Relaxed surfaces of Ni2NbSn (Fm-3m)

Miller indices refer to the conventional cell with roughly a = 6.2 Å. A slab's termination, or an adsorbate's site, needn't be the most stable one. Unless it was free, the lattice is the bulk crystal's, which may come from another functional.

A (110) slab with H added as an adsorbate (1 H, 8 Nb, 16 Ni and 8 Sn atoms), relaxed in RPBE with the first 16 atoms held:
33
Lattice="4.4165 6.2459 0 -4.4165 6.2459 0 0 0 21.4047" pbc="T T F"
Sn 0 3.123 5.754
Sn 0 9.369 5.754
Nb 0 0 6.202
Nb 0 6.246 6.202
Ni -2.208 4.843 6.359
Ni 2.208 4.843 6.359
Ni -2.208 7.649 6.359
Ni 2.208 7.649 6.359
Ni 0 1.644 8.09
Ni 0 4.602 8.09
Ni 0 7.89 8.09
Ni 0 10.848 8.09
Nb -2.208 3.123 8.31
Nb 2.208 3.123 8.31
Sn -2.208 6.246 8.536
Sn 2.208 6.246 8.536
Sn 0 3.123 10.358
Sn 0 9.369 10.364
Nb 0 6.257 10.584
Nb 0 12.48 10.584
Ni -2.197 4.739 10.831
Ni 2.197 4.739 10.831
Ni -2.219 7.752 10.831
Ni 2.219 7.752 10.831
Ni 0 1.677 12.534
Ni 0 4.569 12.534
Ni 0 8.009 12.56
Ni 0 10.728 12.56
Nb -2.203 9.369 12.741
Nb 2.203 9.369 12.741
Sn -2.208 6.246 13.141
Sn 2.208 6.246 13.141
H 0 3.123 13.541

A (110) slab with OH added as an adsorbate (1 H, 8 Nb, 16 Ni, 1 O and 8 Sn atoms), relaxed in RPBE with the first 16 atoms held:
34
Lattice="4.4165 6.2459 0 -4.4165 6.2459 0 0 0 21.4047" pbc="T T F"
Sn 0 3.123 5.754
Sn 0 9.369 5.754
Nb 0 0 6.202
Nb 0 6.246 6.202
Ni -2.208 4.843 6.359
Ni 2.208 4.843 6.359
Ni -2.208 7.649 6.359
Ni 2.208 7.649 6.359
Ni 0 1.644 8.09
Ni 0 4.602 8.09
Ni 0 7.89 8.09
Ni 0 10.848 8.09
Nb -2.208 3.123 8.31
Nb 2.208 3.123 8.31
Sn -2.208 6.246 8.536
Sn 2.208 6.246 8.536
Sn 0.035 3.129 10.356
Sn -0.036 9.374 10.357
Nb -0.002 0.008 10.592
Nb 0.002 6.251 10.591
Ni -2.21 4.726 10.766
Ni 2.209 4.736 10.84
Ni -2.208 7.748 10.833
Ni 2.207 7.789 10.762
Ni 0.034 1.733 12.509
Ni 0.026 4.528 12.509
Ni -0.029 7.97 12.506
Ni -0.027 10.771 12.512
Nb -2.208 3.131 12.674
Nb 2.21 3.152 13.064
Sn -2.209 6.195 13.084
Sn 2.211 6.312 13.082
O -2.197 9.357 14.984
H 2.212 3.853 15.608

A (110) slab with OH added as an adsorbate (1 H, 8 Nb, 16 Ni, 1 O and 8 Sn atoms), relaxed in RPBE with the first 16 atoms held:
34
Lattice="4.4165 6.2459 0 -4.4165 6.2459 0 0 0 21.4047" pbc="T T F"
Sn 0 3.123 5.754
Sn 0 9.369 5.754
Nb 0 0 6.202
Nb 0 6.246 6.202
Ni -2.208 4.843 6.359
Ni 2.208 4.843 6.359
Ni -2.208 7.649 6.359
Ni 2.208 7.649 6.359
Ni 0 1.644 8.09
Ni 0 4.602 8.09
Ni 0 7.89 8.09
Ni 0 10.848 8.09
Nb -2.208 3.123 8.31
Nb 2.208 3.123 8.31
Sn -2.208 6.246 8.536
Sn 2.208 6.246 8.536
Sn 0.001 3.124 10.389
Sn 0 9.371 10.379
Nb 0 6.3 10.543
Nb 0 12.443 10.547
Ni -2.208 4.711 10.842
Ni 2.207 4.714 10.84
Ni -2.209 7.783 10.841
Ni 2.208 7.786 10.843
Ni 0.016 1.434 12.458
Ni 0.016 4.821 12.453
Ni 0.019 8.041 12.589
Ni 0.019 10.699 12.592
Nb -2.123 3.125 12.775
Nb 2.151 3.126 12.773
Sn -2.194 6.247 13.143
Sn 2.224 6.248 13.143
O 0.021 3.126 13.849
H 0.023 3.118 14.824

A (110) slab (8 Nb, 16 Ni and 8 Sn atoms), relaxed in RPBE with the first 16 atoms held:
32
Lattice="4.4165 6.2459 0 -4.4165 6.2459 0 0 0 21.4047" pbc="T T F"
Sn 0 3.123 5.754
Sn 0 9.369 5.754
Nb 0 0 6.202
Nb 0 6.246 6.202
Ni -2.208 4.843 6.359
Ni 2.208 4.843 6.359
Ni -2.208 7.649 6.359
Ni 2.208 7.649 6.359
Ni 0 1.644 8.09
Ni 0 4.602 8.09
Ni 0 7.89 8.09
Ni 0 10.848 8.09
Nb -2.208 3.123 8.31
Nb 2.208 3.123 8.31
Sn -2.208 6.246 8.536
Sn 2.208 6.246 8.536
Sn 0.003 3.128 10.366
Sn -0.004 9.374 10.366
Nb -0.002 0.006 10.593
Nb 0.001 6.252 10.592
Ni -2.209 4.776 10.809
Ni 2.208 4.757 10.816
Ni -2.209 7.741 10.814
Ni 2.208 7.732 10.805
Ni 0.003 1.726 12.548
Ni 0.003 4.531 12.549
Ni -0.004 7.97 12.548
Ni -0.003 10.776 12.549
Nb -2.209 3.128 12.691
Nb 2.208 3.128 12.713
Sn -2.209 6.249 13.148
Sn 2.209 6.254 13.146
